Relaxed structures from a DFT study of AlEt3 adsorbed on fluorinated monoclinic HfO2(-111), with 18.3 F per nm²

They can include metastable forms and reference structures, such as a clean host or a free molecule. Learned potentials proposed many of the starting structures, and made any amorphous part.

A slab (AlC6F48H15Hf36O48), relaxed in r2SCAN+rVV10 with the first 48 atoms held:
154
Lattice="11.8704 0 0 -4.9449 11.0328 0 0 0 32" pbc="T T F"
F 9.338 1.95 5.002
F 3.736 5.632 5
F -1.868 9.308 5
F 0.893 5.012 5.549
F 6.496 1.331 5.55
F 7.156 8.689 5.55
F 2.478 2.905 5.79
F 8.741 6.584 5.793
F 3.136 10.257 5.793
F -0.059 2.375 5.91
F 6.208 6.051 5.912
F 0.603 9.726 5.913
F 7.902 3.656 6.112
F 2.297 7.333 6.113
F -3.308 11.009 6.113
F 10.588 0.273 6.436
F 4.982 3.952 6.436
F -0.624 7.63 6.437
O 4.238 0.622 6.831
Hf 9.644 2.478 6.787
O -1.368 4.301 6.831
Hf 4.039 6.155 6.787
O 4.898 7.978 6.832
Hf -1.566 9.832 6.787
Hf 6.326 0.195 7.047
Hf 0.721 3.875 7.045
Hf 6.986 7.552 7.046
Hf 3.796 2.488 7.232
Hf -1.809 6.166 7.234
Hf 4.457 9.844 7.234
F 8.348 0.873 7.5
F 2.743 4.551 7.499
F -2.862 8.229 7.502
Hf 0.484 0.349 7.714
Hf 6.749 4.027 7.713
Hf 1.143 7.705 7.713
F 1.806 2.053 7.871
O 5.873 2.157 7.941
F 8.072 5.729 7.873
O 0.267 5.835 7.941
F 2.467 9.407 7.875
O 6.533 9.512 7.942
O -0.677 2.062 8.205
O 5.588 5.74 8.205
O -0.017 9.419 8.206
O 8.494 3.226 8.455
O 2.889 6.904 8.455
O -2.716 10.583 8.455
O 3.83 2.944 9.181
O -1.784 6.612 9.165
O 4.477 10.274 9.182
O 6.638 0.22 9.532
O 1.01 3.886 9.508
O 7.264 7.568 9.49
O 0.212 0.264 9.82
O 6.49 3.928 9.787
O 0.869 7.613 9.808
Hf 5.503 1.98 10.13
Hf -0.112 5.661 10.112
Hf 6.141 9.33 10.132
O 4.208 0.407 10.154
O 4.837 7.769 10.165
Hf -0.284 2.335 10.307
O -1.415 4.108 10.255
Hf 5.97 5.994 10.321
Hf 0.382 9.684 10.28
O 9.64 1.71 10.548
Hf 8.521 3.494 10.502
Hf 2.924 7.172 10.485
Hf -2.671 10.839 10.468
O 4.044 5.361 10.627
O -1.552 9.046 10.574
Hf 8.396 0.114 10.748
Hf 2.776 3.777 10.739
Hf -2.851 7.487 10.705
O 1.784 1.841 10.988
O 8.038 5.56 10.979
O 2.393 9.188 11.025
O 1.644 5.604 11.348
O -3.953 9.286 11.341
O 7.261 1.952 11.412
O -1.203 6.497 11.641
O 4.388 2.655 11.693
O 5.101 10.158 11.701
O -0.064 2.833 12.319
F 6.081 4.357 12.272
O 6.134 6.743 12.29
O 0.441 10.134 12.341
O 2.662 0.005 12.537
O 3.287 7.404 12.589
O 8.75 3.745 12.676
O 3.022 10.977 12.818
O 2.497 3.699 12.913
O -3.198 7.368 12.879
F 0.711 7.538 12.909
F 0.176 0.148 13.026
Hf 1.563 1.81 13.071
Hf 7.681 5.525 13.05
Hf 2.129 9.13 13.139
O 9.871 1.643 13.389
F -0.043 5.144 13.465
Hf 7.854 1.97 13.59
Hf 4.607 3.502 13.623
Hf 2.067 5.727 13.558
Hf -1.224 7.039 13.632
Hf -3.535 9.403 13.567
F 6.262 8.903 13.655
Hf 5.059 10.777 13.746
F 5.785 1.389 13.788
O 4.104 5.387 13.908
O -1.506 8.994 13.886
Hf -0.683 10.797 13.91
Hf 4.944 7.213 13.95
F 3.434 1.757 14.098
Hf -1.25 3.446 14.065
F 6.661 3.588 14.324
F -2.425 5.465 14.321
F 3.905 9.143 14.33
F 0.435 2.261 14.681
F 6.667 6.139 14.668
F 2.272 7.415 14.734
F 1.029 9.812 14.722
F -2.96 10.981 14.787
F 8.347 0.585 15.05
F 8.859 3.039 15.104
F 1.818 4.826 15.214
F -3.704 8.459 15.224
F -0.337 6.923 15.314
F 6.072 10.794 15.368
F -0.809 4.042 15.801
F 4.918 7.431 15.835
C 4.469 3.222 15.918
F 4.307 0.201 15.955
H 5.155 2.361 15.986
H 3.404 2.967 16.04
H 5.885 4.722 16.61
H 4.197 5.189 16.764
H 1.445 1.118 16.901
C 4.888 4.351 16.853
H 6.943 0.482 17.07
Al 3.955 1.356 17.327
H 7.013 2.23 17.298
H 1.666 3.59 17.41
C 2.058 1.456 17.742
C 6.849 1.277 17.813
H 4.909 4.056 17.907
C 1.587 2.846 18.205
H 1.871 0.722 18.537
C 5.488 1.231 18.518
H 7.684 1.156 18.508
H 0.539 2.832 18.511
H 5.39 0.28 19.058
H 2.167 3.213 19.057
H 5.434 2 19.296

A slab (AlC6F48H15Hf36O48), relaxed in r2SCAN+rVV10 with the first 48 atoms held:
154
Lattice="11.8704 0 0 -4.9449 11.0328 0 0 0 32" pbc="T T F"
F 9.338 1.95 5.002
F 3.736 5.632 5
F -1.868 9.308 5
F 0.893 5.012 5.549
F 6.496 1.331 5.55
F 7.156 8.689 5.55
F 2.478 2.905 5.79
F 8.741 6.584 5.793
F 3.136 10.257 5.793
F -0.059 2.375 5.91
F 6.208 6.051 5.912
F 0.603 9.726 5.913
F 7.902 3.656 6.112
F 2.297 7.333 6.113
F -3.308 11.009 6.113
F 10.588 0.273 6.436
F 4.982 3.952 6.436
F -0.624 7.63 6.437
O 4.238 0.622 6.831
Hf 9.644 2.478 6.787
O -1.368 4.301 6.831
Hf 4.039 6.155 6.787
O 4.898 7.978 6.832
Hf -1.566 9.832 6.787
Hf 6.326 0.195 7.047
Hf 0.721 3.875 7.045
Hf 6.986 7.552 7.046
Hf 3.796 2.488 7.232
Hf -1.809 6.166 7.234
Hf 4.457 9.844 7.234
F 8.348 0.873 7.5
F 2.743 4.551 7.499
F -2.862 8.229 7.502
Hf 0.484 0.349 7.714
Hf 6.749 4.027 7.713
Hf 1.143 7.705 7.713
F 1.806 2.053 7.871
O 5.873 2.157 7.941
F 8.072 5.729 7.873
O 0.267 5.835 7.941
F 2.467 9.407 7.875
O 6.533 9.512 7.942
O -0.677 2.062 8.205
O 5.588 5.74 8.205
O -0.017 9.419 8.206
O 8.494 3.226 8.455
O 2.889 6.904 8.455
O -2.716 10.583 8.455
O 3.806 2.898 9.191
O -1.795 6.572 9.176
O 4.479 10.281 9.17
O 6.606 0.222 9.524
O 1.015 3.876 9.525
O 7.26 7.576 9.488
O 0.213 0.257 9.824
O 6.482 3.937 9.819
O 0.867 7.582 9.813
Hf -0.104 5.646 10.118
Hf 6.138 9.346 10.127
Hf 5.486 2.001 10.155
O 4.847 7.777 10.211
O 4.214 0.414 10.298
Hf -0.263 2.325 10.324
O -1.397 4.105 10.287
Hf 5.967 6.006 10.267
Hf 0.369 9.671 10.272
O 9.649 1.699 10.53
Hf 8.542 3.479 10.506
O 4.027 5.358 10.53
Hf 2.928 7.131 10.474
O -1.596 9.044 10.488
Hf -2.683 10.831 10.5
Hf 8.382 0.129 10.716
Hf -2.84 7.489 10.707
Hf 2.805 3.745 10.799
O 2.407 9.184 10.943
O 1.784 1.816 11.039
O 8.008 5.551 10.976
O 7.28 1.945 11.381
O 1.648 5.548 11.395
O -3.983 9.269 11.359
O 4.459 2.857 11.7
O -1.151 6.572 11.658
O 5.05 10.16 11.688
O 6.008 6.397 12.317
O 0.336 9.771 12.331
O -0.153 2.682 12.354
O 8.836 3.778 12.622
O 3.282 7.392 12.564
O -2.341 10.991 12.61
O 2.947 10.935 12.785
O -3.234 7.337 12.857
O 2.413 3.533 12.983
Hf 7.734 5.504 13.038
Hf 2.114 9.093 13.017
F 0.049 0.049 13.05
F 6.407 3.807 13.099
Hf 1.471 1.703 13.164
F 0.825 7.344 13.199
F 5.558 1.127 13.255
F -0.165 5.025 13.424
O 9.699 1.586 13.512
F 6.129 8.698 13.529
Hf 7.632 1.904 13.62
Hf 2.008 5.523 13.575
Hf -3.644 9.343 13.614
O 4.079 5.204 13.669
Hf -1.228 7 13.676
Hf 4.944 10.701 13.729
Hf 4.53 3.284 13.894
Hf 4.822 7.034 13.943
O -1.637 8.906 13.998
Hf -0.711 10.671 14.008
Hf -1.387 3.371 14.051
F 3.342 1.675 14.354
F 9.399 5.504 14.389
F 3.841 9.032 14.384
F 0.289 2.174 14.724
F 6.582 5.94 14.657
F 1.094 9.665 14.668
F -3.185 10.932 14.825
F 2.733 6.929 14.877
F 6.135 2.46 15.014
F 8.5 3.204 14.96
F 8.133 0.53 15.053
F 1.55 4.635 15.193
F 7.939 8.342 15.221
F 5.944 10.536 15.349
F -0.339 6.811 15.358
F -1.091 3.866 15.85
F -0.61 10.976 15.873
F 4.924 7.051 16.007
C 4.264 3.983 16.095
H 5.282 4.423 16.11
H 3.458 4.726 16.058
H 7.365 4.453 17.047
H 7.715 6.179 16.968
H 3.082 2.475 17.088
H 2.633 8.412 17.054
H 4.815 2.179 17.172
C 4.054 2.957 17.208
Al 4.521 5.944 17.421
H 1.968 6.005 17.479
C 7.455 5.364 17.646
C 2.763 6.474 18.069
C 2.569 8.001 18.064
H 4.073 3.379 18.22
H 8.309 5.214 18.311
C 6.169 5.673 18.424
H 1.591 8.285 18.459
H 3.322 8.514 18.669
H 6.313 6.586 19.018
H 2.633 6.092 19.089
H 5.987 4.888 19.169

A slab (AlC6F48H15Hf36O48), relaxed in r2SCAN+rVV10 with the first 48 atoms held:
154
Lattice="11.8704 0 0 -4.9449 11.0328 0 0 0 32" pbc="T T F"
F 9.338 1.95 5.002
F 3.736 5.632 5
F -1.868 9.308 5
F 0.893 5.012 5.549
F 6.496 1.331 5.55
F 7.156 8.689 5.55
F 2.478 2.905 5.79
F 8.741 6.584 5.793
F 3.136 10.257 5.793
F -0.059 2.375 5.91
F 6.208 6.051 5.912
F 0.603 9.726 5.913
F 7.902 3.656 6.112
F 2.297 7.333 6.113
F -3.308 11.009 6.113
F 10.588 0.273 6.436
F 4.982 3.952 6.436
F -0.624 7.63 6.437
O 4.238 0.622 6.831
Hf 9.644 2.478 6.787
O -1.368 4.301 6.831
Hf 4.039 6.155 6.787
O 4.898 7.978 6.832
Hf -1.566 9.832 6.787
Hf 6.326 0.195 7.047
Hf 0.721 3.875 7.045
Hf 6.986 7.552 7.046
Hf 3.796 2.488 7.232
Hf -1.809 6.166 7.234
Hf 4.457 9.844 7.234
F 8.348 0.873 7.5
F 2.743 4.551 7.499
F -2.862 8.229 7.502
Hf 0.484 0.349 7.714
Hf 6.749 4.027 7.713
Hf 1.143 7.705 7.713
F 1.806 2.053 7.871
O 5.873 2.157 7.941
F 8.072 5.729 7.873
O 0.267 5.835 7.941
F 2.467 9.407 7.875
O 6.533 9.512 7.942
O -0.677 2.062 8.205
O 5.588 5.74 8.205
O -0.017 9.419 8.206
O 8.494 3.226 8.455
O 2.889 6.904 8.455
O -2.716 10.583 8.455
O 3.811 2.915 9.175
O -1.794 6.59 9.172
O 4.472 10.267 9.172
O 6.601 0.205 9.479
O 0.999 3.882 9.484
O 7.262 7.555 9.479
O 0.211 0.25 9.814
O 6.475 3.928 9.816
O 0.871 7.604 9.815
Hf 5.5 1.975 10.096
Hf -0.101 5.649 10.091
Hf 6.165 9.325 10.089
O 4.21 0.42 10.265
Hf -0.292 2.312 10.297
O -1.395 4.097 10.271
Hf 5.973 5.988 10.298
O 4.87 7.775 10.264
Hf 0.367 9.667 10.288
O 9.632 1.683 10.535
Hf 8.529 3.469 10.515
O 4.025 5.362 10.537
Hf 2.925 7.149 10.514
O -1.579 9.039 10.528
Hf -2.683 10.823 10.507
Hf 8.345 0.131 10.715
Hf 2.742 3.808 10.727
Hf -2.868 7.486 10.718
O 1.76 1.85 10.984
O 8.026 5.526 10.988
O 2.412 9.208 10.989
O 7.246 1.901 11.332
O 1.64 5.581 11.342
O -3.964 9.257 11.33
O -1.177 6.541 11.639
O 5.098 10.218 11.639
O 4.427 2.861 11.661
O 0.389 9.914 12.346
O -0.26 2.553 12.351
O 6.001 6.235 12.351
O 2.666 0.054 12.592
O 8.909 3.718 12.612
O 3.319 7.423 12.601
O 3.033 10.969 12.847
F 0.185 0.042 12.942
O 2.366 3.614 12.867
F 6.43 3.736 12.924
O -3.249 7.291 12.858
F 0.828 7.415 12.934
Hf 1.49 1.763 13.079
Hf 7.751 5.431 13.085
Hf 2.154 9.114 13.088
F 5.507 1.198 13.302
F -0.129 4.896 13.3
F 6.156 8.565 13.316
Hf 4.459 3.282 13.609
Hf -1.167 6.95 13.577
Hf 5.114 10.629 13.577
Hf 7.535 1.894 13.759
Hf 1.903 5.574 13.757
Hf -3.694 9.238 13.776
O 3.993 5.153 13.949
O -1.599 8.833 13.897
O 9.629 1.464 13.954
Hf -1.407 3.296 14.048
Hf 4.849 6.974 14.034
Hf -0.756 10.649 13.975
F 3.27 1.787 14.352
F -2.366 5.5 14.383
F 3.907 9.186 14.385
F 0.34 2.105 14.691
F 6.59 5.778 14.69
F 0.978 9.498 14.683
F 8.361 3.358 14.923
F 2.709 7.061 14.899
F -2.843 10.712 14.911
F 5.877 2.812 14.977
F 0.175 6.544 15.002
F 6.465 10.204 15.009
F 7.398 0.714 15.232
F 1.678 4.426 15.229
F 8.041 8.084 15.26
F 4.562 0.222 15.809
F -1.069 3.837 15.82
F 5.18 7.51 15.81
H 3.906 3.505 16.097
H -0.934 8.706 16.375
H 2.125 2.069 17.068
C 3.747 3.493 17.191
H 1.895 10.037 17.263
H 3.165 4.395 17.397
C -1.217 8.604 17.43
H -1.889 7.741 17.493
C 3.06 2.199 17.628
H 4.74 3.615 17.63
H -2.837 10.031 17.554
Al 4.139 0.532 17.707
H 6.473 1.51 17.74
H -0.295 8.337 17.951
C -1.837 9.893 17.986
C 5.998 0.719 18.338
C 1.908 10.479 18.265
H 2.958 10.655 18.521
H 2.723 2.342 18.666
H 1.538 9.711 18.95
H -2.02 9.755 19.059
H 6.01 1.104 19.365

A slab (AlC6F48H15Hf36O48), relaxed in r2SCAN+rVV10 with the first 48 atoms held:
154
Lattice="11.8704 0 0 -4.9449 11.0328 0 0 0 32" pbc="T T F"
F 9.338 1.95 5.002
F 3.736 5.632 5
F -1.868 9.308 5
F 0.893 5.012 5.549
F 6.496 1.331 5.55
F 7.156 8.689 5.55
F 2.478 2.905 5.79
F 8.741 6.584 5.793
F 3.136 10.257 5.793
F -0.059 2.375 5.91
F 6.208 6.051 5.912
F 0.603 9.726 5.913
F 7.902 3.656 6.112
F 2.297 7.333 6.113
F -3.308 11.009 6.113
F 10.588 0.273 6.436
F 4.982 3.952 6.436
F -0.624 7.63 6.437
O 4.238 0.622 6.831
Hf 9.644 2.478 6.787
O -1.368 4.301 6.831
Hf 4.039 6.155 6.787
O 4.898 7.978 6.832
Hf -1.566 9.832 6.787
Hf 6.326 0.195 7.047
Hf 0.721 3.875 7.045
Hf 6.986 7.552 7.046
Hf 3.796 2.488 7.232
Hf -1.809 6.166 7.234
Hf 4.457 9.844 7.234
F 8.348 0.873 7.5
F 2.743 4.551 7.499
F -2.862 8.229 7.502
Hf 0.484 0.349 7.714
Hf 6.749 4.027 7.713
Hf 1.143 7.705 7.713
F 1.806 2.053 7.871
O 5.873 2.157 7.941
F 8.072 5.729 7.873
O 0.267 5.835 7.941
F 2.467 9.407 7.875
O 6.533 9.512 7.942
O -0.677 2.062 8.205
O 5.588 5.74 8.205
O -0.017 9.419 8.206
O 8.494 3.226 8.455
O 2.889 6.904 8.455
O -2.716 10.583 8.455
O 3.811 2.909 9.172
O -1.794 6.593 9.173
O 4.472 10.27 9.174
O 6.603 0.201 9.482
O 0.997 3.88 9.477
O 7.261 7.558 9.479
O 0.211 0.251 9.815
O 6.477 3.927 9.814
O 0.871 7.606 9.816
Hf 5.506 1.971 10.089
Hf -0.103 5.651 10.091
Hf 6.164 9.326 10.09
O 4.212 0.419 10.271
Hf -0.292 2.311 10.289
O -1.394 4.097 10.259
Hf 5.972 5.989 10.296
O 4.87 7.775 10.271
Hf 0.369 9.665 10.299
O 9.634 1.683 10.534
Hf 8.529 3.469 10.508
O 4.025 5.36 10.531
Hf 2.924 7.146 10.514
O -1.579 9.04 10.535
Hf -2.68 10.825 10.515
Hf 8.343 0.13 10.722
Hf 2.739 3.808 10.715
Hf -2.867 7.489 10.719
O 1.755 1.851 10.992
O 8.024 5.53 10.983
O 2.421 9.204 10.99
O 7.25 1.902 11.332
O 1.638 5.578 11.332
O -3.966 9.26 11.331
O 4.44 2.866 11.64
O -1.177 6.541 11.645
O 5.09 10.214 11.646
O -0.266 2.564 12.349
O 5.998 6.223 12.349
O 0.393 9.898 12.354
O 2.659 0.059 12.605
O 8.944 3.748 12.592
O 3.306 7.393 12.609
O 2.373 3.617 12.849
F 0.169 0.058 12.94
F 6.457 3.717 12.945
O -3.242 7.299 12.86
F 0.827 7.4 12.939
O 3.018 10.964 12.864
Hf 1.497 1.757 13.09
Hf 7.755 5.442 13.078
Hf 2.147 9.102 13.089
F 5.498 1.206 13.313
F -0.11 4.89 13.308
F 6.153 8.56 13.308
Hf 4.457 3.279 13.576
Hf -1.161 6.958 13.587
Hf 5.106 10.625 13.58
Hf 7.515 1.874 13.786
Hf 1.919 5.571 13.76
Hf -3.699 9.248 13.786
O 9.614 1.474 13.901
Hf -1.415 3.293 13.983
O 4.009 5.141 13.971
Hf 4.853 6.97 14.045
O -1.607 8.825 13.978
Hf -0.752 10.648 14.037
F 3.251 1.836 14.381
F -2.353 5.492 14.374
F 3.909 9.171 14.38
F 0.322 2.135 14.685
F 6.595 5.79 14.681
F 0.994 9.468 14.694
F 8.369 3.355 14.906
F 2.722 7.047 14.915
F -2.89 10.747 14.907
F 5.806 2.844 15.008
F 0.189 6.523 15.006
F 6.46 10.195 15.002
F 1.748 4.4 15.23
F 7.386 0.726 15.272
F 8.016 8.088 15.261
F 4.529 0.17 15.806
F -1.043 3.889 15.809
F 5.189 7.514 15.816
H 10.408 1.287 16.393
H 7.844 5.165 16.799
H -1.777 6.448 16.946
C 10.097 1.176 17.44
H 1.297 5.85 17.378
H 9.421 0.314 17.481
H 8.5 2.638 17.51
H 7.672 6.733 17.578
H 1.147 3.29 17.653
C 8.158 5.757 17.664
Al -1.266 4.083 17.791
C -2.184 5.841 17.773
H 11.006 0.901 17.982
C 9.473 2.466 17.988
C 0.63 3.99 18.325
C 1.371 5.335 18.339
H 7.734 5.258 18.538
H 2.436 5.234 18.57
H -1.915 6.414 18.67
H 9.234 2.314 19.049
H 0.946 6.012 19.084
H 0.707 3.524 19.316

The free adsorbate (AlC6H15), relaxed in r2SCAN+rVV10:
22
AlC6H15
Al -0.142 -0.474 0.067
C 2.675 -1.415 0.21
C 1.288 -1.574 0.844
H 3.434 -2.03 0.7
H 2.668 -1.694 -0.846
H 3.022 -0.379 0.255
H 1.34 -1.35 1.918
H 0.98 -2.628 0.812
C -3.015 0.294 0.096
C -1.97 -0.6 0.774
H -3.119 0.057 -0.966
H -4.007 0.196 0.546
H -2.739 1.35 0.153
H -1.933 -0.381 1.85
H -2.291 -1.65 0.732
C 0.665 2.195 -0.619
C 0.289 0.865 -1.304
H 0.915 2.978 -1.342
H -0.153 2.583 -0.005
H 1.533 2.084 0.037
H -0.558 1.035 -1.977
H 1.121 0.538 -1.936
